Relaxed structures from a DFT study of Li on Cd's site at the coherent twin boundary on (111) in CdTe (F-43m)

They can include metastable forms and reference structures, such as a clean host or a free molecule. Learned potentials proposed many of the starting structures, and made any amorphous part.

A guest at one site (Cd119LiTe120, charge -1), relaxed in r2SCAN:
240
Lattice="13.9106 -8.0313 0 0 16.0625 0 0 0 37.8799" pbc="T T T"
Cd 6.956 -4.016 -0.002
Cd 11.593 -4.016 -0.001
Cd 0.001 -0.001 -0.002
Cd 4.637 -0.001 -0.001
Cd 9.274 -0.001 -0.003
Cd 2.319 4.015 -0.001
Cd 6.956 4.015 -0.001
Cd 11.593 4.015 -0.002
Cd 0.001 8.031 -0.001
Cd 4.638 8.031 -0.003
Cd 9.275 8.031 -0.001
Cd 2.319 12.046 -0.001
Te 6.956 -4.016 2.834
Te 11.593 -4.016 2.834
Te 0 0 2.832
Te 4.637 0 2.834
Te 9.274 0 2.832
Te 2.318 4.015 2.834
Te 6.955 4.015 2.834
Te 11.593 4.016 2.834
Te 0 8.032 2.834
Te 4.637 8.031 2.832
Te 9.274 8.031 2.834
Te 2.319 12.047 2.834
Cd 9.275 -5.355 3.792
Cd 2.318 -1.338 3.793
Cd 6.956 -1.338 3.791
Cd 11.592 -1.339 3.79
Cd 0.001 2.676 3.794
Cd 4.637 2.677 3.792
Cd 9.274 2.677 3.791
Cd 2.319 6.693 3.791
Cd 6.955 6.693 3.791
Cd 11.593 6.693 3.793
Cd 0 10.709 3.792
Cd 4.637 10.708 3.791
Te 9.277 -5.356 6.623
Te 2.317 -1.337 6.622
Te 6.957 -1.339 6.622
Te 11.592 -1.337 6.622
Te 0 2.675 6.623
Te 4.634 2.676 6.623
Te 9.273 2.677 6.622
Te 2.319 6.694 6.622
Te 6.955 6.693 6.622
Te 11.594 6.694 6.623
Te 0 10.711 6.623
Te 4.638 10.708 6.622
Cd 11.594 -6.694 7.599
Cd 4.636 -2.676 7.585
Cd 9.275 -2.679 7.587
Cd 2.317 1.337 7.6
Cd 6.954 1.339 7.587
Cd 11.593 1.34 7.587
Cd 0 5.353 7.585
Cd 4.637 5.353 7.587
Cd 9.276 5.355 7.585
Cd 2.318 9.371 7.587
Cd 6.957 9.37 7.587
Cd 0.001 13.388 7.599
Te 11.605 -6.7 10.426
Te 4.635 -2.676 10.416
Te 9.279 -2.682 10.422
Te 2.306 1.331 10.427
Te 6.95 1.337 10.422
Te 11.594 1.344 10.422
Te 4.632 5.35 10.422
Te 0 5.352 10.417
Te 9.276 5.355 10.417
Te 2.317 9.376 10.422
Te 6.962 9.368 10.422
Te 0 13.4 10.426
Cd 9.291 -5.365 11.382
Cd 2.327 -1.345 11.436
Cd 6.956 -1.346 11.372
Cd 11.598 -1.335 11.373
Cd 0.001 2.687 11.435
Cd 4.62 2.667 11.381
Cd 9.268 2.679 11.373
Cd 2.313 6.696 11.373
Cd 6.955 6.686 11.372
Cd 11.583 6.688 11.435
Cd 0.001 10.728 11.381
Cd 4.643 10.712 11.372
Te 9.286 -5.361 14.212
Te 2.245 -1.296 14.23
Te 6.954 -1.338 14.205
Te 11.593 -1.34 14.206
Te 0 2.591 14.23
Te 4.623 2.67 14.212
Te 9.274 2.678 14.205
Te 2.318 6.692 14.206
Te 6.957 6.693 14.205
Te 11.665 6.736 14.23
Te -0.001 10.724 14.211
Te 4.636 10.709 14.205
Cd 6.967 -4.022 15.132
Cd 11.653 -4.04 15.114
Li 0.001 -0.001 15.146
Cd 4.587 -0.04 15.112
Cd 9.274 0 15.139
Cd 2.257 3.991 15.112
Cd 6.942 4.009 15.132
Cd 11.581 4.081 15.112
Cd 0 8.046 15.132
Cd 4.637 8.031 15.139
Cd 9.324 7.992 15.113
Cd 2.328 12.11 15.113
Te 0 0.001 17.898
Te 6.949 -4.012 17.981
Te 11.589 -4.028 17.973
Te 4.625 0.008 17.972
Te 9.273 0.001 17.985
Te 2.318 4.003 17.972
Te 6.958 4.018 17.981
Te 11.603 4.022 17.972
Te 0 8.026 17.98
Te 4.637 8.032 17.984
Te 9.284 8.039 17.973
Te 2.305 12.053 17.972
Cd 11.65 -6.726 18.903
Cd 4.62 -2.669 18.901
Cd 9.281 -2.685 18.907
Cd 13.909 -2.693 18.902
Cd 2.262 1.307 18.905
Cd 6.942 1.335 18.906
Cd 11.595 1.352 18.906
Cd 4.626 5.346 18.907
Cd 9.287 5.362 18.902
Cd 13.909 5.421 18.904
Cd 2.315 9.382 18.907
Cd 6.967 9.367 18.906
Te 11.588 -6.691 21.762
Te 4.633 -2.675 21.757
Te 9.271 -2.677 21.761
Te 2.32 1.34 21.763
Te 6.955 1.34 21.76
Te 11.592 1.337 21.76
Te -0.001 5.35 21.758
Te 4.638 5.354 21.76
Te 9.277 5.356 21.758
Te 2.317 9.368 21.76
Te 6.954 9.371 21.76
Te -0.001 13.383 21.762
Cd 9.275 -5.355 22.699
Cd 13.909 -5.36 22.698
Cd 2.312 -1.336 22.698
Cd 6.951 -1.338 22.695
Cd 11.593 -1.341 22.695
Cd 4.634 2.676 22.699
Cd 9.274 2.68 22.695
Cd 2.316 6.69 22.695
Cd 6.958 6.693 22.695
Cd 11.597 6.696 22.698
Cd -0.001 10.71 22.699
Cd 4.634 10.711 22.695
Te 9.271 -5.353 25.55
Te 6.954 -1.338 25.546
Te 11.591 -1.339 25.547
Te -0.001 2.677 25.55
Te 4.638 2.678 25.55
Te 9.274 2.677 25.547
Te 2.318 6.692 25.547
Te 6.955 6.693 25.547
Te -0.001 10.707 25.55
Te 4.635 10.709 25.547
Te 2.318 -1.339 25.55
Te 11.591 6.692 25.55
Cd 6.953 -4.015 26.494
Cd 11.591 -4.016 26.494
Cd -0.001 0 26.495
Cd 4.636 0 26.494
Cd 9.273 0 26.492
Cd 2.318 4.015 26.494
Cd 6.956 4.016 26.494
Cd 11.592 4.015 26.494
Cd -0.001 8.03 26.494
Cd 4.636 8.031 26.492
Cd 9.273 8.032 26.494
Cd 2.317 12.047 26.494
Te 6.954 -4.015 29.347
Te 11.592 -4.016 29.347
Te 0 0 29.347
Te 4.637 0 29.347
Te 9.273 0 29.345
Te 2.318 4.016 29.347
Te 6.956 4.016 29.347
Te 11.592 4.015 29.347
Te 0 8.03 29.346
Te 4.637 8.031 29.345
Te 9.273 8.031 29.347
Te 2.318 12.046 29.347
Cd 9.273 -5.354 30.292
Cd 2.318 -1.339 30.292
Cd 6.955 -1.338 30.293
Cd 11.591 -1.339 30.292
Cd 0 2.677 30.292
Cd 4.637 2.677 30.291
Cd 9.274 2.676 30.292
Cd 2.318 6.693 30.292
Cd 6.955 6.693 30.293
Cd 11.592 6.692 30.292
Cd 0 10.708 30.292
Cd 4.636 10.708 30.292
Te 9.274 -5.354 33.134
Te 2.319 -1.339 33.135
Te 6.956 -1.339 33.135
Te 11.592 -1.339 33.135
Te 0 2.677 33.135
Te 4.637 2.677 33.134
Te 9.274 2.676 33.135
Te 2.319 6.693 33.135
Te 6.955 6.692 33.135
Te 11.592 6.692 33.135
Te 0 10.708 33.135
Te 4.637 10.708 33.135
Cd 11.592 -6.693 34.084
Cd 4.637 -2.678 34.085
Cd 9.274 -2.678 34.085
Cd 2.319 1.338 34.084
Cd 6.955 1.338 34.085
Cd 11.592 1.338 34.085
Cd 0 5.354 34.085
Cd 4.637 5.353 34.085
Cd 9.274 5.354 34.084
Cd 2.319 9.37 34.085
Cd 6.956 9.37 34.085
Cd 0 13.385 34.085
Te 11.593 -6.693 36.924
Te 4.637 -2.678 36.924
Te 9.274 -2.678 36.924
Te 2.319 1.338 36.924
Te 6.956 1.338 36.924
Te 11.593 1.338 36.924
Te 0.001 5.354 36.924
Te 4.637 5.353 36.924
Te 9.274 5.353 36.924
Te 2.319 9.369 36.924
Te 6.956 9.369 36.924
Te 0.001 13.385 36.924

A guest at one site (Cd119LiTe120, charge -1), relaxed in r2SCAN:
240
Lattice="13.9106 -8.0313 0 0 16.0625 0 0 0 37.8799" pbc="T T T"
Te 0 0 2.744
Te 6.96 -4.018 2.827
Te 11.604 -4.021 2.818
Te 4.626 -0.007 2.818
Te 9.274 0 2.831
Te 2.307 4.01 2.819
Te 6.951 4.014 2.827
Te 11.591 4.029 2.819
Te 0 8.037 2.826
Te 4.637 8.031 2.83
Te 9.285 8.025 2.819
Te 2.32 12.06 2.818
Cd 9.289 -5.362 3.748
Cd 2.262 -1.306 3.749
Cd 0 2.612 3.749
Cd 4.623 2.669 3.748
Cd 11.649 6.726 3.749
Cd 0 10.726 3.748
Cd 11.596 -1.35 3.753
Cd 6.943 -1.334 3.752
Cd 9.283 2.686 3.753
Cd 2.316 6.681 3.752
Cd 6.968 6.697 3.753
Cd 4.628 10.717 3.752
Te 9.277 -5.355 6.604
Te 2.321 -1.339 6.607
Te 6.956 -1.339 6.606
Te 11.594 -1.336 6.607
Te 0 2.681 6.608
Te 4.634 2.675 6.604
Te 9.272 2.678 6.607
Te 2.318 6.695 6.606
Te 6.955 6.692 6.606
Te 11.59 6.692 6.608
Te 0 10.713 6.604
Te 4.639 10.709 6.606
Cd 11.598 -6.695 7.549
Cd 4.635 -2.675 7.548
Cd 9.276 -2.679 7.545
Cd 2.313 1.336 7.547
Cd 6.953 1.339 7.545
Cd 11.594 1.342 7.545
Cd 0.001 5.352 7.549
Cd 4.635 5.352 7.545
Cd 9.276 5.357 7.549
Cd 2.318 9.373 7.545
Cd 6.958 9.37 7.545
Cd 0 13.393 7.548
Te 11.592 -6.692 10.406
Te 4.638 -2.677 10.405
Te 9.274 -2.677 10.402
Te 2.319 1.339 10.405
Te 6.955 1.339 10.402
Te 11.592 1.339 10.402
Te 0 5.356 10.405
Te 4.637 5.354 10.402
Te 9.273 5.354 10.406
Te 2.319 9.371 10.402
Te 6.956 9.37 10.402
Te 0 13.385 10.405
Cd 9.274 -5.354 11.346
Cd 2.319 -1.338 11.345
Cd 6.956 -1.338 11.345
Cd 11.592 -1.338 11.345
Cd 0 2.678 11.345
Cd 4.637 2.678 11.345
Cd 9.274 2.677 11.345
Cd 2.319 6.694 11.345
Cd 6.955 6.693 11.345
Cd 11.592 6.693 11.346
Cd 0 10.708 11.345
Cd 4.637 10.708 11.345
Te 9.273 -5.354 14.193
Te 2.319 -1.338 14.192
Te 6.956 -1.338 14.192
Te 11.592 -1.338 14.192
Te 0 2.678 14.193
Te 4.637 2.678 14.192
Te 9.274 2.677 14.192
Te 2.319 6.694 14.191
Te 6.955 6.693 14.192
Te 11.592 6.693 14.193
Te 0 10.708 14.192
Te 4.637 10.708 14.191
Cd 6.955 -4.015 15.137
Cd 11.592 -4.016 15.137
Cd 0 0 15.137
Cd 4.637 0.001 15.137
Cd 9.274 0 15.138
Cd 2.319 4.016 15.137
Cd 6.956 4.016 15.137
Cd 11.592 4.016 15.137
Cd 0 8.031 15.137
Cd 4.637 8.032 15.138
Cd 9.274 8.031 15.138
Cd 2.318 12.047 15.137
Te 6.955 -4.016 17.981
Te 11.592 -4.016 17.981
Te 0 0 17.981
Te 4.637 0 17.98
Te 9.274 0 17.982
Te 2.319 4.016 17.98
Te 6.956 4.016 17.981
Te 11.592 4.015 17.981
Te 0 8.031 17.981
Te 4.637 8.032 17.981
Te 9.274 8.031 17.981
Te 2.319 12.047 17.98
Cd 11.592 -6.693 18.93
Cd 4.637 -2.677 18.93
Cd 9.274 -2.678 18.931
Cd 2.319 1.339 18.93
Cd 6.955 1.339 18.931
Cd 11.592 1.338 18.931
Cd 0 5.354 18.931
Cd 4.637 5.354 18.931
Cd 9.274 5.354 18.931
Cd 2.318 9.37 18.93
Cd 6.956 9.37 18.931
Cd 0 13.385 18.93
Te 11.592 -6.693 21.77
Te 4.638 -2.677 21.77
Te 9.274 -2.678 21.77
Te 2.319 1.339 21.769
Te 6.956 1.338 21.77
Te 11.593 1.338 21.77
Te 0 5.354 21.77
Te 4.637 5.354 21.77
Te 9.274 5.354 21.77
Te 2.319 9.37 21.77
Te 6.956 9.37 21.77
Te 0 13.385 21.769
Cd 9.274 -5.355 22.725
Cd 2.319 -1.339 22.723
Cd 6.956 -1.339 22.724
Cd 11.592 -1.339 22.724
Cd 0 2.677 22.723
Cd 4.637 2.677 22.724
Cd 9.274 2.676 22.724
Cd 2.319 6.693 22.723
Cd 6.955 6.693 22.724
Cd 11.593 6.692 22.723
Cd 0 10.708 22.724
Cd 4.637 10.708 22.723
Te 9.274 -5.355 25.559
Te 2.319 -1.339 25.557
Te 6.956 -1.339 25.559
Te 11.592 -1.339 25.559
Te 0 2.676 25.558
Te 4.637 2.677 25.559
Te 9.274 2.676 25.559
Te 2.319 6.692 25.559
Te 6.955 6.693 25.559
Te 11.593 6.692 25.558
Te 0 10.708 25.559
Te 4.637 10.708 25.558
Cd 6.955 -4.016 26.521
Cd 11.593 -4.017 26.522
Cd 0 -0.001 26.522
Cd 4.637 -0.001 26.521
Cd 9.274 -0.001 26.523
Cd 2.318 4.015 26.521
Cd 6.956 4.015 26.521
Cd 11.592 4.016 26.522
Cd 0 8.03 26.52
Cd 4.637 8.031 26.523
Cd 9.275 8.03 26.522
Cd 2.319 12.047 26.521
Te 6.954 -4.016 29.357
Te 11.594 -4.019 29.357
Te 0 -0.001 29.357
Te 4.634 -0.002 29.357
Te 9.274 -0.001 29.36
Te 2.317 4.012 29.357
Te 6.957 4.015 29.357
Te 11.593 4.017 29.358
Te 0 8.029 29.357
Te 4.637 8.03 29.36
Te 9.277 8.03 29.357
Te 2.318 12.049 29.357
Cd 9.274 -5.355 30.318
Cd 2.316 -1.338 30.331
Cd 6.952 -1.338 30.318
Cd 11.593 -1.342 30.319
Cd 0 2.673 30.33
Cd 4.637 2.676 30.317
Cd 9.276 2.678 30.318
Cd 2.318 6.689 30.318
Cd 6.958 6.693 30.319
Cd 11.595 6.694 30.33
Cd 0 10.707 30.317
Cd 4.635 10.709 30.318
Te 9.276 -5.356 33.143
Te 6.949 -1.337 33.147
Te 11.593 -1.345 33.148
Te 4.635 2.675 33.143
Te 9.278 2.681 33.148
Te 2.317 6.686 33.147
Te 6.961 6.694 33.148
Te 0 10.71 33.143
Te 4.632 10.712 33.147
Te 2.305 -1.332 33.152
Te -0.001 2.662 33.152
Te 11.604 6.7 33.152
Cd 4.62 -2.668 34.106
Cd 9.267 -2.68 34.097
Cd 6.956 1.345 34.098
Cd 11.598 1.335 34.098
Cd 0 5.334 34.107
Cd 4.643 5.351 34.097
Cd 9.291 5.364 34.107
Cd 2.313 9.365 34.098
Cd 6.955 9.377 34.097
Cd 11.584 -6.689 34.162
Cd 2.326 1.343 34.16
Cd -0.001 13.375 34.16
Te 4.624 -2.67 36.937
Te 9.274 -2.677 36.931
Te 6.955 1.338 36.931
Te 11.593 1.34 36.931
Te 0 5.339 36.938
Te 4.636 5.353 36.931
Te 9.287 5.362 36.938
Te 2.318 9.371 36.931
Te 6.956 9.37 36.931
Te 11.665 -6.735 36.957
Te 2.246 1.296 36.955
Te 0 13.471 36.956
Cd 11.582 -4.078 37.838
Cd 4.586 0.04 37.838
Cd 2.329 3.951 37.839
Cd 11.653 4.04 37.839
Cd 9.324 8.071 37.838
Cd 2.258 12.071 37.838
Cd 6.943 -4.009 37.859
Li 0.001 0.001 37.872
Cd 9.275 0.001 37.865
Cd 6.967 4.022 37.858
Cd 0 8.017 37.858
Cd 4.637 8.031 37.864
